Relaxed structures from a DFT study of these cases:
- a 2-atom Rh cluster on bare CoSi2(111), ending in a Si-Co-Si trilayer
- a single Rh adatom on bare CoSi2(111), ending in a Si-Co-Si trilayer
- a 3-atom Rh cluster on bare CoSi2(111), ending in a Si-Co-Si trilayer

They can include metastable forms and reference structures, such as a clean host or a free molecule. Learned potentials proposed many of the starting structures, and made any amorphous part.

A slab (Co27RhSi54), relaxed in r2SCAN+rVV10 with the first 27 atoms held:
82
Lattice="11.2586 0 0 -5.6293 9.7502 0 0 0 26.1" pbc="T T F"
Si 0 0 2
Si 3.753 0 2
Si 7.506 0 2
Si -1.876 3.25 2
Si 1.876 3.25 2
Si 5.629 3.25 2
Si -3.753 6.5 2
Si 0 6.5 2
Si 3.753 6.5 2
Co 0 2.167 2.766
Co 3.753 2.167 2.766
Co 7.506 2.167 2.766
Co -1.876 5.417 2.766
Co 1.876 5.417 2.766
Co 5.629 5.417 2.766
Co -3.753 8.667 2.766
Co 0 8.667 2.766
Co 3.753 8.667 2.766
Si 1.876 1.083 3.532
Si 5.629 1.083 3.532
Si 9.382 1.083 3.532
Si 0 4.333 3.532
Si 3.753 4.333 3.532
Si 7.506 4.333 3.532
Si -1.876 7.584 3.532
Si 1.876 7.584 3.532
Si 5.629 7.584 3.532
Si -0.004 2.171 5.043
Si 3.748 2.166 5.035
Si 7.495 2.173 5.043
Si -1.885 5.422 5.044
Si 1.871 5.42 5.035
Si 5.628 5.421 5.035
Si -3.762 8.672 5.042
Si -0.009 8.671 5.044
Si 3.747 8.668 5.043
Co 1.878 1.089 5.844
Co 5.614 1.09 5.846
Co 9.373 1.089 5.834
Co -0.003 4.347 5.845
Co 3.748 4.336 5.845
Co 7.492 4.343 5.846
Co 1.863 7.579 5.845
Co 5.625 7.579 5.844
Co -1.888 7.59 5.851
Si 3.745 0.007 6.644
Si 7.491 0.003 6.62
Si 11.254 0.003 6.616
Si 1.845 3.244 6.648
Si 9.372 3.261 6.62
Si -0.012 6.507 6.643
Si 3.742 6.53 6.648
Si 7.495 6.503 6.644
Si 5.64 3.244 6.653
Si 3.734 4.345 8.043
Si 1.865 1.109 8.139
Si 5.615 1.108 8.14
Si 9.37 1.09 8.125
Si 0.004 4.333 8.137
Si 7.477 4.333 8.14
Si -1.892 7.593 8.142
Si 1.879 7.58 8.137
Si 5.601 7.58 8.139
Co 3.741 0.01 8.946
Co 7.482 0 8.907
Co 11.256 0.001 8.902
Co -1.888 3.27 8.907
Co -0.012 6.507 8.945
Co 7.491 6.506 8.946
Co 1.862 3.257 8.96
Co 5.617 3.257 8.966
Co 3.74 6.509 8.96
Si -0.034 2.16 9.548
Si 7.513 2.163 9.548
Si 3.742 8.699 9.548
Si -1.892 5.429 9.567
Si -3.767 8.675 9.562
Si -0.019 8.674 9.567
Si 3.738 2.065 9.773
Si 1.769 5.479 9.764
Si 5.709 5.48 9.773
Rh 3.739 4.341 10.375

A slab (Co27RhSi54), relaxed in r2SCAN+rVV10 with the first 27 atoms held:
82
Lattice="11.2586 0 0 -5.6293 9.7502 0 0 0 26.1" pbc="T T F"
Si 0 0 2
Si 3.753 0 2
Si 7.506 0 2
Si -1.876 3.25 2
Si 1.876 3.25 2
Si 5.629 3.25 2
Si -3.753 6.5 2
Si 0 6.5 2
Si 3.753 6.5 2
Co 0 2.167 2.766
Co 3.753 2.167 2.766
Co 7.506 2.167 2.766
Co -1.876 5.417 2.766
Co 1.876 5.417 2.766
Co 5.629 5.417 2.766
Co -3.753 8.667 2.766
Co 0 8.667 2.766
Co 3.753 8.667 2.766
Si 1.876 1.083 3.532
Si 5.629 1.083 3.532
Si 9.382 1.083 3.532
Si 0 4.333 3.532
Si 3.753 4.333 3.532
Si 7.506 4.333 3.532
Si -1.876 7.584 3.532
Si 1.876 7.584 3.532
Si 5.629 7.584 3.532
Si 0 2.162 5.03
Si 3.748 2.169 5.038
Si 7.51 2.169 5.038
Si -1.88 5.419 5.03
Si 1.881 5.419 5.03
Si 5.629 5.418 5.035
Si -3.754 8.666 5.035
Si 0 8.662 5.038
Si 3.754 8.666 5.035
Co 5.629 1.083 5.837
Co 0.001 4.333 5.847
Co 1.867 1.081 5.851
Co 9.391 1.081 5.851
Co 3.75 4.342 5.851
Co 7.509 4.342 5.851
Co -1.883 7.576 5.851
Co 1.883 7.576 5.851
Co 5.63 7.583 5.859
Si 5.63 3.253 6.638
Si -1.879 9.748 6.639
Si 1.879 9.749 6.638
Si 0 0.002 6.672
Si 1.896 3.239 6.667
Si 9.363 3.239 6.667
Si -3.751 6.499 6.672
Si 0 6.522 6.667
Si 3.751 6.499 6.672
Si 1.874 1.099 8.147
Si 5.629 1.083 8.132
Si 9.384 1.099 8.146
Si -0.003 4.335 8.061
Si 3.738 4.327 8.147
Si 7.52 4.327 8.147
Si -1.864 7.574 8.147
Si 1.864 7.574 8.146
Si 5.629 7.584 8.15
Co 5.629 3.262 8.923
Co -1.887 9.744 8.923
Co 1.886 9.744 8.922
Co -0.001 0.001 8.974
Co -1.875 3.251 8.973
Co 1.874 3.251 8.973
Co -3.753 6.5 8.974
Co 0 6.498 8.973
Co 3.751 6.5 8.974
Si 3.77 2.157 9.573
Si 7.487 2.156 9.573
Si 5.629 5.415 9.596
Si -3.752 8.668 9.596
Si 0 8.688 9.573
Si 3.75 8.668 9.596
Si -0.001 2.064 9.789
Si -1.965 5.467 9.784
Si 1.965 5.469 9.788
Rh 0 4.333 10.409

A slab (Co27RhSi54), relaxed in RPBE with the first 27 atoms held:
82
Lattice="11.2586 0 0 -5.6293 9.7502 0 0 0 26.1" pbc="T T F"
Si 0 0 2
Si 3.753 0 2
Si 7.506 0 2
Si -1.876 3.25 2
Si 1.876 3.25 2
Si 5.629 3.25 2
Si -3.753 6.5 2
Si 0 6.5 2
Si 3.753 6.5 2
Co 0 2.167 2.766
Co 3.753 2.167 2.766
Co 7.506 2.167 2.766
Co -1.876 5.417 2.766
Co 1.876 5.417 2.766
Co 5.629 5.417 2.766
Co -3.753 8.667 2.766
Co 0 8.667 2.766
Co 3.753 8.667 2.766
Si 1.876 1.083 3.532
Si 5.629 1.083 3.532
Si 9.382 1.083 3.532
Si 0 4.333 3.532
Si 3.753 4.333 3.532
Si 7.506 4.333 3.532
Si -1.876 7.584 3.532
Si 1.876 7.584 3.532
Si 5.629 7.584 3.532
Si 0 2.166 5.058
Si 3.749 2.169 5.066
Si 7.509 2.169 5.066
Si -1.877 5.417 5.058
Si 1.877 5.417 5.058
Si 5.629 5.417 5.065
Si -3.753 8.667 5.065
Si 0 8.663 5.066
Si 3.753 8.667 5.065
Co 1.867 1.083 5.924
Co 5.629 1.083 5.912
Co 9.392 1.083 5.924
Co 0 4.333 5.926
Co 3.748 4.342 5.924
Co 7.511 4.342 5.924
Co -1.881 7.575 5.924
Co 1.881 7.575 5.924
Co 5.629 7.583 5.933
Si 0 0.002 6.794
Si 1.892 3.241 6.79
Si 9.367 3.241 6.789
Si 5.629 3.254 6.768
Si -3.752 6.5 6.794
Si 0 6.518 6.789
Si 3.752 6.499 6.794
Si -1.88 9.748 6.769
Si 1.88 9.748 6.768
Si -0.001 4.334 8.199
Si 1.876 1.102 8.267
Si 5.629 1.083 8.253
Si 9.382 1.101 8.267
Si 3.737 4.324 8.267
Si 7.521 4.324 8.267
Si -1.861 7.574 8.267
Si 1.861 7.574 8.267
Si 5.629 7.584 8.271
Co 0 0.006 9.142
Co -1.874 3.252 9.149
Co 5.629 3.268 9.101
Co -3.749 6.498 9.142
Co 0 6.497 9.149
Co 3.748 6.497 9.142
Co -1.892 9.741 9.101
Co 1.891 9.741 9.101
Co 1.873 3.252 9.15
Si 3.78 2.151 9.798
Si 7.478 2.151 9.798
Si 5.629 5.421 9.82
Si -3.756 8.665 9.82
Si 0 8.698 9.798
Si 3.756 8.665 9.82
Si -0.001 2.055 10.017
Si -1.973 5.472 10.014
Si 1.973 5.473 10.017
Rh 0 4.333 10.641

A slab (Co27Rh2Si54), relaxed in r2SCAN+rVV10 with the first 27 atoms held:
83
Lattice="11.2586 0 0 -5.6293 9.7502 0 0 0 26.1" pbc="T T F"
Si 0 0 2
Si 3.753 0 2
Si 7.506 0 2
Si -1.876 3.25 2
Si 1.876 3.25 2
Si 5.629 3.25 2
Si -3.753 6.5 2
Si 0 6.5 2
Si 3.753 6.5 2
Co 0 2.167 2.766
Co 3.753 2.167 2.766
Co 7.506 2.167 2.766
Co -1.876 5.417 2.766
Co 1.876 5.417 2.766
Co 5.629 5.417 2.766
Co -3.753 8.667 2.766
Co 0 8.667 2.766
Co 3.753 8.667 2.766
Si 1.876 1.083 3.532
Si 5.629 1.083 3.532
Si 9.382 1.083 3.532
Si 0 4.333 3.532
Si 3.753 4.333 3.532
Si 7.506 4.333 3.532
Si -1.876 7.584 3.532
Si 1.876 7.584 3.532
Si 5.629 7.584 3.532
Si 7.493 2.146 5.036
Si -0.007 2.165 5.045
Si 3.748 2.169 5.04
Si -1.883 5.411 5.033
Si 1.87 5.425 5.044
Si 5.624 5.418 5.039
Si -3.763 8.672 5.043
Si -0.01 8.673 5.038
Si 3.733 8.687 5.045
Co 1.872 1.083 5.849
Co -0.015 4.337 5.847
Co 3.749 4.345 5.846
Co 7.503 4.312 5.825
Co -1.886 7.579 5.827
Co 5.605 7.595 5.831
Co 5.62 1.079 5.856
Co 9.367 1.1 5.864
Co 1.863 7.598 5.858
Si 11.245 0.006 6.634
Si 5.597 3.239 6.643
Si 1.867 3.257 6.621
Si -0.015 6.503 6.608
Si 3.741 6.509 6.639
Si 7.482 6.512 6.594
Si -1.887 9.745 6.634
Si 7.499 0.012 6.666
Si -1.871 3.257 6.668
Si 7.444 4.32 8.028
Si 1.871 1.081 8.145
Si -0.008 4.324 8.13
Si 3.754 4.328 8.136
Si -1.91 7.582 8.101
Si 1.875 7.612 8.149
Si 5.628 7.574 8.116
Si 5.611 1.098 8.154
Si 9.378 1.131 8.163
Co 1.866 3.262 8.91
Co -0.02 6.503 8.899
Co 3.747 6.523 8.943
Co 7.472 6.463 8.878
Co -1.886 9.714 8.938
Co 5.616 9.733 8.927
Co 7.51 0.034 8.975
Co 5.615 3.248 8.965
Co -1.883 3.31 8.998
Si 0 2.16 9.556
Si 3.726 2.157 9.557
Si 1.872 5.432 9.554
Si -3.782 8.674 9.632
Si 0.015 8.679 9.553
Si 3.734 8.678 9.585
Si 7.483 2.127 9.738
Si 5.456 5.422 9.769
Si -1.721 5.527 9.913
Rh 7.492 4.449 10.39
Rh -3.04 7.028 11.094

A slab (Co27Rh2Si54), relaxed in r2SCAN+rVV10 with the first 27 atoms held:
83
Lattice="11.2586 0 0 -5.6293 9.7502 0 0 0 26.1" pbc="T T F"
Si 0 0 2
Si 3.753 0 2
Si 7.506 0 2
Si -1.876 3.25 2
Si 1.876 3.25 2
Si 5.629 3.25 2
Si -3.753 6.5 2
Si 0 6.5 2
Si 3.753 6.5 2
Co 0 2.167 2.766
Co 3.753 2.167 2.766
Co 7.506 2.167 2.766
Co -1.876 5.417 2.766
Co 1.876 5.417 2.766
Co 5.629 5.417 2.766
Co -3.753 8.667 2.766
Co 0 8.667 2.766
Co 3.753 8.667 2.766
Si 1.876 1.083 3.532
Si 5.629 1.083 3.532
Si 9.382 1.083 3.532
Si 0 4.333 3.532
Si 3.753 4.333 3.532
Si 7.506 4.333 3.532
Si -1.876 7.584 3.532
Si 1.876 7.584 3.532
Si 5.629 7.584 3.532
Si -0.008 2.169 5.039
Si 3.756 2.165 5.035
Si 7.501 2.161 5.03
Si -1.875 5.416 5.023
Si 1.871 5.423 5.037
Si 5.628 5.424 5.033
Si -3.76 8.665 5.034
Si 0.002 8.673 5.03
Si 3.74 8.673 5.037
Co 1.871 1.076 5.842
Co 3.757 4.342 5.842
Co 7.515 4.332 5.843
Co -1.871 7.575 5.843
Co 5.639 1.078 5.852
Co 9.37 1.088 5.862
Co -0.012 4.341 5.858
Co 1.866 7.591 5.864
Co 5.615 7.591 5.854
Si 1.876 3.251 6.618
Si 7.48 6.515 6.649
Si 3.754 0.017 6.653
Si 7.502 0.003 6.697
Si 11.251 0.002 6.658
Si -1.866 3.247 6.681
Si 5.614 3.241 6.653
Si 0.008 6.493 6.681
Si 3.747 6.505 6.659
Si 1.882 1.075 8.134
Si 5.615 1.091 8.148
Si -0.019 4.344 8.147
Si 3.762 4.333 8.135
Si 7.461 4.355 8.06
Si -1.915 7.61 8.061
Si 9.362 1.109 8.155
Si 1.844 7.588 8.155
Si 5.643 7.575 8.152
Co 1.864 3.257 8.894
Co 7.496 0.005 9.012
Co 11.229 0.005 8.951
Co 5.63 3.249 8.959
Co 9.369 3.265 8.995
Co -0.02 6.503 8.998
Co 3.734 6.523 8.953
Co 7.499 6.504 8.952
Co -1.875 9.748 8.958
Si 0.011 2.168 9.553
Si 3.726 2.181 9.556
Si 1.88 5.405 9.556
Si 3.739 8.675 9.595
Si 7.482 2.1 9.749
Si 5.517 5.443 9.705
Si 0.046 8.72 9.75
Si -3.832 8.753 9.703
Si -1.637 5.279 10.023
Rh 7.505 4.378 10.423
Rh -1.92 7.563 10.423

A slab (Co27Rh2Si54), relaxed in r2SCAN+rVV10 with the first 27 atoms held:
83
Lattice="11.2586 0 0 -5.6293 9.7502 0 0 0 26.1" pbc="T T F"
Si 0 0 2
Si 3.753 0 2
Si 7.506 0 2
Si -1.876 3.25 2
Si 1.876 3.25 2
Si 5.629 3.25 2
Si -3.753 6.5 2
Si 0 6.5 2
Si 3.753 6.5 2
Co 0 2.167 2.766
Co 3.753 2.167 2.766
Co 7.506 2.167 2.766
Co -1.876 5.417 2.766
Co 1.876 5.417 2.766
Co 5.629 5.417 2.766
Co -3.753 8.667 2.766
Co 0 8.667 2.766
Co 3.753 8.667 2.766
Si 1.876 1.083 3.532
Si 5.629 1.083 3.532
Si 9.382 1.083 3.532
Si 0 4.333 3.532
Si 3.753 4.333 3.532
Si 7.506 4.333 3.532
Si -1.876 7.584 3.532
Si 1.876 7.584 3.532
Si 5.629 7.584 3.532
Si 3.75 2.148 5.037
Si 0.002 2.164 5.031
Si 7.499 2.164 5.038
Si -1.878 5.424 5.038
Si 1.86 5.417 5.026
Si 5.621 5.422 5.037
Si -3.738 8.68 5.038
Si -0.026 8.682 5.024
Si 3.743 8.68 5.026
Co 9.386 1.085 5.843
Co -0.001 4.327 5.841
Co 3.734 4.319 5.835
Co 7.498 4.338 5.849
Co 1.846 7.599 5.816
Co 5.633 7.607 5.835
Co 1.872 1.088 5.896
Co 5.625 1.069 5.876
Co -1.866 7.594 5.877
Si 5.62 3.245 6.634
Si -3.753 6.511 6.635
Si 3.759 6.497 6.578
Si 3.747 0.004 6.698
Si 7.515 0.023 6.668
Si 11.249 0.007 6.69
Si 1.866 3.257 6.689
Si 9.377 3.252 6.655
Si -0.016 6.479 6.668
Si 1.847 7.601 8.016
Si 9.365 1.117 8.12
Si -0.04 4.329 8.117
Si 3.748 4.349 8.11
Si 5.613 7.583 8.111
Si 1.843 1.107 8.201
Si 5.668 1.064 8.18
Si 7.496 4.339 8.158
Si -1.839 7.559 8.182
Co 3.692 6.537 8.835
Co 5.593 3.256 8.915
Co 7.482 6.529 8.917
Co 3.743 0.006 8.999
Co -1.876 3.248 8.956
Co 1.848 3.345 9.027
Co 0.041 6.435 8.999
Co 1.948 9.745 8.998
Co 5.543 9.733 9.025
Si 0 2.169 9.615
Si 3.725 2.193 9.592
Si 7.473 2.205 9.589
Si -1.928 5.424 9.589
Si 5.615 5.425 9.625
Si -3.787 8.678 9.591
Si -0.088 8.715 9.773
Si 2.168 5.252 10.127
Si 4.028 8.515 10.104
Rh 1.897 7.57 10.365
Rh 4.147 6.278 11.213

A slab (Co27Rh2Si54), relaxed in RPBE with the first 27 atoms held:
83
Lattice="11.2586 0 0 -5.6293 9.7502 0 0 0 26.1" pbc="T T F"
Si 0 0 2
Si 3.753 0 2
Si 7.506 0 2
Si -1.876 3.25 2
Si 1.876 3.25 2
Si 5.629 3.25 2
Si -3.753 6.5 2
Si 0 6.5 2
Si 3.753 6.5 2
Co 0 2.167 2.766
Co 3.753 2.167 2.766
Co 7.506 2.167 2.766
Co -1.876 5.417 2.766
Co 1.876 5.417 2.766
Co 5.629 5.417 2.766
Co -3.753 8.667 2.766
Co 0 8.667 2.766
Co 3.753 8.667 2.766
Si 1.876 1.083 3.532
Si 5.629 1.083 3.532
Si 9.382 1.083 3.532
Si 0 4.333 3.532
Si 3.753 4.333 3.532
Si 7.506 4.333 3.532
Si -1.876 7.584 3.532
Si 1.876 7.584 3.532
Si 5.629 7.584 3.532
Si -0.025 8.681 5.047
Si 3.752 2.146 5.07
Si 0.011 2.16 5.056
Si 7.496 2.166 5.062
Si -1.88 5.426 5.062
Si 1.863 5.418 5.054
Si 5.62 5.423 5.065
Si -3.735 8.678 5.07
Si 3.745 8.677 5.054
Co 9.388 1.091 5.905
Co -0.004 4.325 5.905
Co 3.736 4.321 5.911
Co 7.496 4.339 5.921
Co 1.847 7.6 5.891
Co 5.631 7.605 5.911
Co 1.872 1.087 5.984
Co 5.631 1.065 5.956
Co -1.86 7.591 5.957
Si 3.751 6.501 6.71
Si 3.749 0.002 6.827
Si 7.524 0.016 6.781
Si 11.245 0.003 6.806
Si 5.62 3.242 6.769
Si 1.867 3.261 6.805
Si 9.372 3.256 6.773
Si -3.751 6.512 6.77
Si -0.005 6.476 6.782
Si 9.373 1.132 8.209
Si -0.046 4.317 8.209
Si 3.756 4.353 8.232
Si 1.839 7.605 8.153
Si 5.612 7.572 8.234
Si 1.835 1.109 8.338
Si 5.691 1.05 8.311
Si 7.505 4.334 8.268
Si -1.816 7.547 8.313
Co 3.67 6.546 9.014
Co -1.865 3.244 9.141
Co 5.597 3.25 9.089
Co -3.77 6.529 9.09
Co 3.746 0.005 9.169
Co 1.84 3.382 9.2
Co 0.09 6.393 9.167
Co 2.013 9.726 9.165
Co 5.5 9.719 9.2
Si 0.011 2.162 9.834
Si 3.718 2.2 9.803
Si 7.467 2.206 9.814
Si -1.931 5.431 9.814
Si 5.629 5.416 9.836
Si -3.797 8.68 9.802
Si -0.067 8.704 9.956
Si 2.201 5.242 10.408
Si 4.068 8.474 10.401
Rh 1.906 7.569 10.641
Rh 4.195 6.242 11.484

A slab (Co27Rh3Si54), relaxed in r2SCAN+rVV10 with the first 27 atoms held:
84
Lattice="11.2586 0 0 -5.6293 9.7502 0 0 0 26.1" pbc="T T F"
Si 0 0 2
Si 3.753 0 2
Si 7.506 0 2
Si -1.876 3.25 2
Si 1.876 3.25 2
Si 5.629 3.25 2
Si -3.753 6.5 2
Si 0 6.5 2
Si 3.753 6.5 2
Co 0 2.167 2.766
Co 3.753 2.167 2.766
Co 7.506 2.167 2.766
Co -1.876 5.417 2.766
Co 1.876 5.417 2.766
Co 5.629 5.417 2.766
Co -3.753 8.667 2.766
Co 0 8.667 2.766
Co 3.753 8.667 2.766
Si 1.876 1.083 3.532
Si 5.629 1.083 3.532
Si 9.382 1.083 3.532
Si 0 4.333 3.532
Si 3.753 4.333 3.532
Si 7.506 4.333 3.532
Si -1.876 7.584 3.532
Si 1.876 7.584 3.532
Si 5.629 7.584 3.532
Si -0.003 2.175 5.029
Si 3.757 2.164 5.019
Si 7.496 2.169 5.03
Si -1.881 5.419 5.049
Si 1.868 5.415 5.029
Si 5.631 5.411 5.029
Si -3.747 8.668 5.029
Si -0.007 8.674 5.03
Si 3.752 8.667 5.035
Co 1.886 1.095 5.843
Co 9.381 1.1 5.837
Co 3.748 4.319 5.843
Co 1.861 7.576 5.837
Co 5.644 7.575 5.835
Co 5.617 1.09 5.854
Co 0.005 4.33 5.882
Co 7.492 4.327 5.872
Co -1.878 7.599 5.872
Si 7.504 0.001 6.623
Si 3.752 6.516 6.624
Si 5.614 9.743 6.624
Si 3.759 0.011 6.686
Si 5.623 3.239 6.686
Si -1.878 3.259 6.678
Si 1.863 3.258 6.687
Si -3.743 6.495 6.677
Si -0.009 6.497 6.678
Si 1.833 1.097 8.055
Si 5.629 1.083 8.132
Si 9.383 1.073 8.125
Si 3.719 4.364 8.055
Si 1.886 7.588 8.125
Si 5.62 7.589 8.118
Si 0.035 4.313 8.184
Si 7.465 4.319 8.168
Si -1.884 7.625 8.168
Co 7.496 0.006 8.906
Co 3.761 6.504 8.915
Co 5.63 9.741 8.915
Co 3.75 0.072 9.021
Co 1.911 3.23 9.039
Co 5.565 3.217 9.021
Co 9.367 3.267 8.973
Co -3.742 6.494 8.984
Co -0.022 6.505 8.973
Si 3.733 8.678 9.54
Si 7.498 2.153 9.582
Si -1.881 5.419 9.604
Si 0.008 8.68 9.582
Si -0.107 2.165 9.683
Si 1.824 5.51 9.683
Si 5.686 5.494 9.696
Si -3.792 8.578 9.696
Si 4.149 1.938 10.287
Rh 1.832 1.06 10.446
Rh 3.751 4.383 10.446
Rh 2.882 2.669 11.973

A slab (Co27Rh3Si54), relaxed in RPBE with the first 27 atoms held:
84
Lattice="11.2586 0 0 -5.6293 9.7502 0 0 0 26.1" pbc="T T F"
Si 0 0 2
Si 3.753 0 2
Si 7.506 0 2
Si -1.876 3.25 2
Si 1.876 3.25 2
Si 5.629 3.25 2
Si -3.753 6.5 2
Si 0 6.5 2
Si 3.753 6.5 2
Co 0 2.167 2.766
Co 3.753 2.167 2.766
Co 7.506 2.167 2.766
Co -1.876 5.417 2.766
Co 1.876 5.417 2.766
Co 5.629 5.417 2.766
Co -3.753 8.667 2.766
Co 0 8.667 2.766
Co 3.753 8.667 2.766
Si 1.876 1.083 3.532
Si 5.629 1.083 3.532
Si 9.382 1.083 3.532
Si 0 4.333 3.532
Si 3.753 4.333 3.532
Si 7.506 4.333 3.532
Si -1.876 7.584 3.532
Si 1.876 7.584 3.532
Si 5.629 7.584 3.532
Si 3.757 2.164 5.048
Si -0.004 2.177 5.057
Si 7.503 2.169 5.056
Si -1.883 5.42 5.088
Si 1.866 5.415 5.057
Si 5.633 5.412 5.058
Si -3.747 8.666 5.059
Si -0.003 8.668 5.056
Si 3.753 8.667 5.065
Co 1.881 1.092 5.909
Co 5.626 1.085 5.913
Co 9.386 1.102 5.912
Co 3.747 4.324 5.909
Co 1.862 7.571 5.912
Co 5.645 7.574 5.907
Co 0.006 4.33 5.962
Co 7.489 4.322 5.958
Co -1.875 7.604 5.958
Si 3.756 6.511 6.746
Si 1.883 9.746 6.744
Si 5.621 9.742 6.746
Si 3.757 0.022 6.793
Si 5.612 3.235 6.793
Si -1.877 3.262 6.809
Si 1.873 3.252 6.792
Si -3.741 6.493 6.8
Si -0.011 6.495 6.809
Si 1.841 1.093 8.184
Si 5.653 1.069 8.225
Si 9.391 1.071 8.246
Si 3.726 4.359 8.184
Si 1.891 7.581 8.246
Si 5.622 7.587 8.236
Si 0.051 4.303 8.315
Si 7.444 4.304 8.305
Si -1.882 7.651 8.305
Co 7.505 0 9.074
Co 9.365 3.268 9.149
Co -3.74 6.492 9.149
Co -0.025 6.506 9.149
Co 3.769 6.49 9.085
Co -5.613 9.74 9.084
Co 3.759 0.144 9.188
Co 1.96 3.201 9.186
Co 5.508 3.172 9.188
Si 7.492 2.15 9.795
Si -1.88 5.419 9.831
Si 0.007 8.687 9.795
Si 3.741 8.673 9.76
Si -0.1 2.17 9.89
Si 1.823 5.501 9.89
Si 5.69 5.466 9.899
Si -3.765 8.589 9.899
Si 4.127 1.95 10.608
Rh 1.823 1.069 10.72
Rh 3.738 4.387 10.721
Rh 2.903 2.657 12.35
